Relaxed structures from a DFT study of Sc on W's site at the top of the slip by 1/2[11-1] on (112) in W (Im-3m)

They can include metastable forms and reference structures, such as a clean host or a free molecule. Learned potentials proposed many of the starting structures, and made any amorphous part.

A guest at one site (ScW101), relaxed in r2SCAN with the slip held:
102
Lattice="0 -8.9631 0 8.2331 4.4815 0 0.6495 -2.2408 22.1807" pbc="T T T"
W 0.915 -6.723 0.545
W 3.659 -6.722 0.545
W 0.916 -2.24 0.545
W 3.659 -2.241 0.545
W 6.403 -2.241 0.545
W 6.404 2.241 0.544
W 1.828 -4.482 1.836
W 4.575 -4.482 1.837
W 7.317 -4.481 1.837
W 1.831 0 1.84
W 4.574 0.001 1.838
W 7.318 0 1.837
W 2.745 -6.724 3.13
W 2.745 -2.239 3.129
W 5.487 -2.239 3.128
W 8.234 -2.242 3.127
W 5.488 2.239 3.128
W 8.233 2.242 3.127
W 0.914 -8.963 4.419
W 0.916 -4.482 4.418
W 3.657 -4.482 4.414
W 6.407 -4.481 4.422
W 3.657 0.001 4.429
W 6.404 0 4.421
W 1.829 -6.721 5.713
W 4.578 -6.721 5.714
W 1.828 -2.241 5.714
W 4.578 -2.243 5.714
W 7.316 -2.248 5.704
W 7.316 2.248 5.705
W 2.751 -4.482 6.98
W 5.461 -4.481 6.979
W 8.233 -4.481 7.02
W 2.75 0 6.995
W 5.505 -0.001 6.987
W 8.234 0.001 6.987
W 0.905 -6.687 8.287
W 3.664 -6.743 8.3
W 0.905 -2.277 8.287
W 3.661 -2.22 8.302
W 6.41 -2.248 8.289
W 6.409 2.249 8.288
W 1.841 -4.483 9.549
W 4.53 -4.48 9.58
W 7.15 -4.482 9.58
W 4.73 0 9.579
W 7.343 0 9.596
Sc 1.849 -8.963 9.659
W 4.293 -6.716 11.099
W 1.552 -6.639 11.127
W 1.554 -2.327 11.126
W 4.294 -2.245 11.1
W 7.077 -2.238 11.096
W 7.082 2.239 11.097
W 2.473 -8.963 12.44
W 2.488 -4.481 12.392
W 5.227 -4.481 12.387
W 7.984 -4.482 12.381
W 5.214 0 12.378
W 7.955 0.001 12.412
W 0.646 -6.715 13.703
W 3.399 -6.719 13.701
W 6.136 -6.719 13.686
W 0.646 -2.248 13.704
W 3.399 -2.244 13.701
W 6.137 -2.244 13.686
W 1.564 -8.963 14.972
W 1.563 -4.482 14.977
W 4.309 -4.482 14.968
W 7.053 -4.481 14.969
W 4.315 0 14.971
W 7.047 0 14.972
W 2.479 -6.723 16.269
W 5.224 -6.721 16.267
W 2.48 -2.24 16.269
W 5.224 -2.241 16.267
W 7.967 -2.242 16.267
W 7.967 2.242 16.267
W 0.649 -8.963 17.56
W 3.394 -8.963 17.557
W 0.649 -4.481 17.558
W 3.395 -4.481 17.557
W 6.138 -4.482 17.556
W 6.139 0 17.558
W 4.309 -6.722 18.85
W 4.309 -2.241 18.85
W 1.564 -6.722 18.85
W 7.053 -6.723 18.851
W 1.564 -2.241 18.85
W 7.053 -2.24 18.851
W 2.48 -8.963 20.141
W 2.479 -4.481 20.141
W 5.223 -4.482 20.14
W 7.968 -4.481 20.141
W 5.223 0 20.141
W 7.967 -0.001 20.142
W 0.65 -6.723 21.434
W 3.394 -6.722 21.434
W 6.137 -6.723 21.433
W 0.651 -2.24 21.435
W 3.394 -2.241 21.434
W 6.138 -2.241 21.434

A guest at one site (ScW101), relaxed in r2SCAN with the slip held:
102
Lattice="0 -8.9631 0 8.2331 4.4815 0 0.6495 -2.2408 22.1807" pbc="T T T"
W 0.917 -6.723 0.547
W 3.66 -6.722 0.543
W 0.914 -2.241 0.545
W 3.66 -2.241 0.544
W 6.401 -2.241 0.543
W 6.404 2.241 0.545
W 1.831 -4.482 1.837
W 4.572 -4.484 1.835
W 7.319 -4.481 1.835
W 1.831 0 1.837
W 4.571 0.003 1.835
W 7.319 0 1.834
W 2.74 -6.722 3.138
W 2.746 -2.241 3.125
W 5.492 -2.241 3.126
W 8.229 -2.241 3.122
W 5.491 2.241 3.13
W 8.235 2.241 3.129
W 0.915 -8.969 4.417
W 0.915 -4.475 4.417
W 3.664 -4.477 4.416
W 6.399 -4.478 4.412
W 3.665 -0.005 4.416
W 6.398 -0.003 4.412
W 1.835 -6.723 5.687
W 4.574 -6.722 5.717
W 1.838 -2.241 5.709
W 4.564 -2.241 5.706
W 7.322 -2.241 5.726
W 7.312 2.241 5.715
W 2.748 -4.491 7.001
W 5.493 -4.482 6.99
W 8.225 -4.513 6.979
W 2.748 0.01 7.002
W 5.494 0 6.99
W 8.225 0.032 6.978
Sc 0.894 -6.722 8.346
W 3.719 -6.722 8.311
W 0.915 -2.24 8.293
W 3.682 -2.242 8.283
W 6.341 -2.241 8.297
W 6.405 2.24 8.3
W 1.847 -9.043 9.626
W 4.566 -4.48 9.6
W 7.308 -4.478 9.582
W 1.842 -4.402 9.627
W 4.57 0 9.6
W 7.31 -0.004 9.582
W 1.574 -6.721 11.116
W 4.315 -6.723 11.111
W 1.563 -2.241 11.13
W 4.293 -2.24 11.097
W 7.048 -2.24 11.106
W 7.058 2.239 11.099
W 2.48 -8.962 12.405
W 2.481 -4.483 12.405
W 5.224 -4.485 12.395
W 7.965 -4.48 12.39
W 5.225 0.003 12.395
W 7.965 0 12.391
W 0.648 -6.722 13.688
W 3.397 -6.723 13.692
W 6.142 -6.722 13.693
W 0.648 -2.241 13.7
W 3.393 -2.241 13.694
W 6.135 -2.24 13.689
W 1.564 -8.961 14.972
W 1.564 -4.483 14.973
W 4.31 -4.481 14.972
W 7.052 -4.481 14.97
W 4.31 0.001 14.972
W 7.052 -0.001 14.971
W 2.479 -6.722 16.263
W 5.224 -6.722 16.264
W 2.479 -2.24 16.265
W 5.224 -2.242 16.262
W 7.967 -2.241 16.261
W 7.968 2.241 16.264
W 0.649 -8.962 17.556
W 3.395 -8.963 17.556
W 0.649 -4.482 17.556
W 3.394 -4.482 17.556
W 6.139 -4.482 17.557
W 6.138 0 17.557
W 1.564 -6.722 18.847
W 4.309 -6.722 18.848
W 7.053 -6.723 18.847
W 1.565 -2.241 18.847
W 4.309 -2.241 18.848
W 7.053 -2.24 18.849
W 2.479 -8.963 20.139
W 2.479 -4.481 20.14
W 5.223 -4.482 20.139
W 7.969 -4.482 20.141
W 5.223 0 20.141
W 7.969 0 20.14
W 0.649 -6.723 21.433
W 3.393 -6.722 21.431
W 6.14 -6.722 21.431
W 0.65 -2.241 21.432
W 3.393 -2.241 21.431
W 6.138 -2.241 21.431

A guest at one site (ScW101), relaxed in r2SCAN with the slip held:
102
Lattice="0 -8.9631 0 8.2331 4.4815 0 0.6495 -2.2408 22.1807" pbc="T T T"
W 0.916 -6.722 0.543
W 3.661 -6.722 0.545
W 0.916 -2.241 0.543
W 3.66 -2.241 0.545
W 6.401 -2.238 0.543
W 6.402 2.238 0.543
W 1.831 -4.481 1.838
W 4.575 -4.482 1.835
W 7.32 -4.481 1.834
W 1.825 0 1.828
W 4.571 0 1.845
W 7.321 0 1.84
W 2.743 -6.717 3.125
W 2.744 -2.247 3.125
W 5.495 -2.247 3.125
W 8.228 -2.243 3.12
W 5.495 2.246 3.125
W 8.228 2.244 3.12
W 0.912 -8.964 4.427
W 0.91 -4.482 4.426
W 3.666 -4.481 4.417
W 6.393 -4.481 4.415
W 3.668 0 4.379
W 6.405 0 4.42
W 1.82 -6.683 5.696
W 4.579 -6.727 5.723
W 1.821 -2.279 5.696
W 4.578 -2.236 5.722
W 7.323 -2.242 5.714
W 7.323 2.242 5.714
W 2.744 -4.481 7.005
W 5.499 -4.481 6.998
W 8.194 -4.481 6.993
Sc 2.746 0 7.004
W 5.531 0 7.002
W 8.219 0 7.004
W 0.911 -6.729 8.301
W 3.665 -6.689 8.328
W 3.666 -2.274 8.33
W 0.908 -2.235 8.302
W 6.402 -2.239 8.311
W 6.403 2.24 8.31
W 1.817 -8.962 9.631
W 1.808 -4.483 9.598
W 4.594 -4.483 9.587
W 7.323 -4.479 9.598
W 4.573 0 9.586
W 7.329 0 9.601
W 1.569 -6.71 11.11
W 4.305 -6.73 11.112
W 1.573 -2.254 11.11
W 4.305 -2.234 11.112
W 7.051 -2.237 11.109
W 7.048 2.24 11.107
W 2.477 -8.964 12.398
W 2.48 -4.482 12.393
W 5.221 -4.482 12.39
W 7.969 -4.481 12.388
W 5.225 0 12.391
W 7.968 0 12.395
W 0.648 -6.722 13.693
W 3.395 -6.722 13.693
W 6.138 -6.722 13.692
W 0.648 -2.242 13.691
W 3.396 -2.24 13.692
W 6.138 -2.241 13.691
W 1.563 -8.963 14.969
W 1.565 -4.481 14.97
W 4.309 -4.481 14.969
W 7.052 -4.482 14.967
W 4.309 0 14.969
W 7.053 0 14.969
W 2.478 -6.722 16.263
W 5.224 -6.722 16.262
W 2.478 -2.241 16.263
W 5.224 -2.241 16.264
W 7.968 -2.241 16.263
W 7.969 2.241 16.263
W 0.649 -8.963 17.555
W 3.394 -8.963 17.554
W 0.649 -4.482 17.554
W 3.394 -4.482 17.554
W 6.138 -4.482 17.554
W 6.139 0 17.555
W 1.565 -6.722 18.847
W 4.308 -6.722 18.847
W 7.053 -6.723 18.846
W 1.566 -2.241 18.847
W 4.308 -2.24 18.845
W 7.052 -2.24 18.848
W 2.479 -8.964 20.139
W 2.479 -4.481 20.139
W 5.223 -4.482 20.137
W 7.969 -4.482 20.138
W 5.222 0.001 20.138
W 7.969 0.001 20.138
W 0.65 -6.722 21.432
W 3.393 -6.722 21.432
W 6.138 -6.722 21.431
W 0.647 -2.241 21.431
W 3.395 -2.241 21.434
W 6.14 -2.241 21.431

A guest at one site (ScW101), relaxed in r2SCAN with the slip held:
102
Lattice="0 -8.9631 0 8.2331 4.4815 0 0.6495 -2.2408 22.1807" pbc="T T T"
Sc 0.915 -6.722 0.549
W 0.915 -2.241 0.548
W 3.675 -2.241 0.54
W 6.364 -2.241 0.545
W 3.699 -6.723 0.551
W 6.388 2.241 0.556
W 4.568 -4.481 1.85
W 7.314 -4.475 1.84
W 4.568 0 1.85
W 7.314 -0.006 1.841
W 1.84 -4.443 1.861
W 1.84 -0.039 1.861
W 2.744 -6.722 3.135
W 2.748 -2.24 3.134
W 5.487 -2.241 3.14
W 5.498 2.241 3.146
W 8.226 2.24 3.143
W 8.228 -2.241 3.176
W 0.915 -8.97 4.436
W 0.916 -4.475 4.436
W 3.664 -4.484 4.439
W 6.398 -4.486 4.436
W 3.663 0.002 4.439
W 6.398 0.005 4.436
W 1.834 -6.722 5.734
W 4.572 -6.722 5.73
W 1.829 -2.241 5.724
W 4.572 -2.241 5.723
W 7.32 -2.241 5.719
W 7.317 2.241 5.729
W 2.744 -4.482 7.007
W 5.49 -4.479 7.007
W 8.232 -4.481 7.006
W 2.744 0 7.008
W 5.49 -0.002 7.008
W 8.232 0 7.005
W 0.913 -6.722 8.3
W 3.663 -6.722 8.305
W 0.914 -2.241 8.304
W 3.658 -2.241 8.305
W 6.403 -2.24 8.306
W 6.403 2.24 8.304
W 1.83 -8.962 9.591
W 1.829 -4.482 9.592
W 4.573 -4.482 9.593
W 7.319 -4.482 9.593
W 4.575 0 9.595
W 7.318 0.001 9.593
W 1.563 -6.722 11.099
W 4.307 -6.721 11.099
W 1.566 -2.241 11.097
W 4.309 -2.242 11.098
W 7.052 -2.241 11.1
W 7.054 2.24 11.099
W 2.479 -8.964 12.383
W 2.478 -4.481 12.386
W 5.223 -4.482 12.385
W 7.969 -4.482 12.386
W 5.223 0 12.387
W 7.968 0.001 12.387
W 0.65 -6.723 13.684
W 3.394 -6.722 13.683
W 6.138 -6.722 13.683
W 0.65 -2.24 13.683
W 3.394 -2.242 13.683
W 6.138 -2.241 13.683
W 1.567 -8.963 14.965
W 1.563 -4.482 14.963
W 4.309 -4.481 14.963
W 7.051 -4.481 14.962
W 4.309 0 14.962
W 7.053 0 14.963
W 2.48 -6.722 16.257
W 5.222 -6.724 16.256
W 2.48 -2.241 16.257
W 5.222 -2.239 16.256
W 7.968 -2.241 16.255
W 7.969 2.241 16.255
W 0.645 -8.963 17.542
W 3.395 -4.482 17.547
W 6.14 -4.482 17.547
W 3.392 -8.963 17.556
W 0.651 -4.481 17.552
W 6.141 0 17.554
W 1.564 -6.716 18.839
W 4.314 -6.717 18.839
W 7.049 -6.719 18.836
W 1.563 -2.248 18.84
W 4.314 -2.246 18.839
W 7.049 -2.244 18.836
W 2.484 -8.963 20.099
W 2.487 -4.481 20.133
W 5.214 -4.481 20.13
W 7.967 -4.481 20.141
W 5.225 0 20.135
W 7.964 0 20.143
W 0.64 -6.684 21.415
W 3.398 -6.728 21.435
W 6.144 -6.723 21.426
W 0.64 -2.278 21.414
W 3.398 -2.235 21.435
W 6.144 -2.24 21.426

A guest at one site (ScW101), relaxed in r2SCAN with the slip held:
102
Lattice="0 -8.9631 0 8.2331 4.4815 0 0.6495 -2.2408 22.1807" pbc="T T T"
W 6.399 -2.235 0.547
W 6.399 2.235 0.547
W 0.925 -6.76 0.568
W 3.653 -6.722 0.557
W 0.925 -2.203 0.568
W 3.653 -2.241 0.557
W 1.83 -4.482 1.841
W 7.311 -4.482 1.849
W 1.834 0 1.839
W 4.572 0 1.846
W 4.584 -4.481 1.852
W 7.313 0 1.883
W 2.749 -6.72 3.146
W 2.749 -2.244 3.146
W 5.483 -2.246 3.143
W 8.234 -2.248 3.143
W 5.483 2.246 3.143
W 8.234 2.248 3.143
W 0.914 -8.963 4.43
W 0.919 -4.481 4.44
W 3.658 -4.481 4.435
W 6.402 -4.482 4.434
W 3.657 0 4.428
W 6.405 0 4.425
W 1.829 -6.722 5.728
W 4.575 -6.725 5.727
W 1.829 -2.241 5.728
W 4.575 -2.239 5.727
W 7.317 -2.241 5.726
W 7.318 2.241 5.726
W 2.747 -4.482 7.006
W 5.489 -4.482 7.005
W 8.234 -4.482 7.005
W 2.745 0 7.005
W 5.488 0 7.006
W 8.23 0 7.003
W 0.914 -6.722 8.303
W 3.659 -6.722 8.307
W 0.915 -2.241 8.303
W 3.659 -2.241 8.306
W 6.403 -2.242 8.305
W 6.404 2.242 8.305
W 1.83 -8.964 9.59
W 1.827 -4.481 9.59
W 4.572 -4.481 9.591
W 7.318 -4.482 9.591
W 4.577 0 9.589
W 7.319 0.001 9.593
W 1.563 -6.723 11.096
W 4.306 -6.722 11.099
W 1.564 -2.24 11.098
W 4.31 -2.241 11.097
W 7.056 -2.241 11.098
W 7.052 2.242 11.099
W 2.479 -8.964 12.383
W 2.479 -4.481 12.383
W 5.224 -4.481 12.383
W 7.967 -4.481 12.385
W 5.223 -0.001 12.381
W 7.968 0 12.385
W 0.652 -6.722 13.685
W 3.394 -6.723 13.682
W 6.138 -6.722 13.683
W 0.649 -2.241 13.683
W 3.394 -2.241 13.683
W 6.136 -2.24 13.682
W 1.565 -8.963 14.963
W 1.565 -4.482 14.962
W 4.307 -4.484 14.961
W 7.053 -4.481 14.961
W 4.308 0.002 14.961
W 7.053 0 14.961
W 7.963 -2.241 16.249
W 2.477 -6.722 16.264
W 5.226 -6.722 16.26
W 2.48 -2.241 16.254
W 5.225 -2.241 16.253
W 7.969 2.241 16.258
W 0.648 -8.97 17.545
W 3.399 -8.968 17.545
W 0.649 -4.475 17.545
W 3.399 -4.476 17.545
W 6.134 -4.479 17.542
W 6.134 -0.003 17.542
W 1.569 -6.722 18.805
W 4.311 -6.722 18.842
W 7.049 -6.722 18.849
W 1.572 -2.241 18.839
W 4.299 -2.241 18.836
W 7.052 -2.241 18.847
W 2.483 -8.957 20.141
W 2.484 -4.488 20.141
W 5.229 -4.482 20.132
W 7.958 -4.519 20.12
W 5.229 0 20.132
W 7.958 0.038 20.12
Sc 0.649 -6.722 21.434
W 3.434 -6.723 21.437
W 6.123 -6.722 21.442
W 0.649 -2.241 21.434
W 3.409 -2.241 21.427
W 6.098 -2.241 21.432
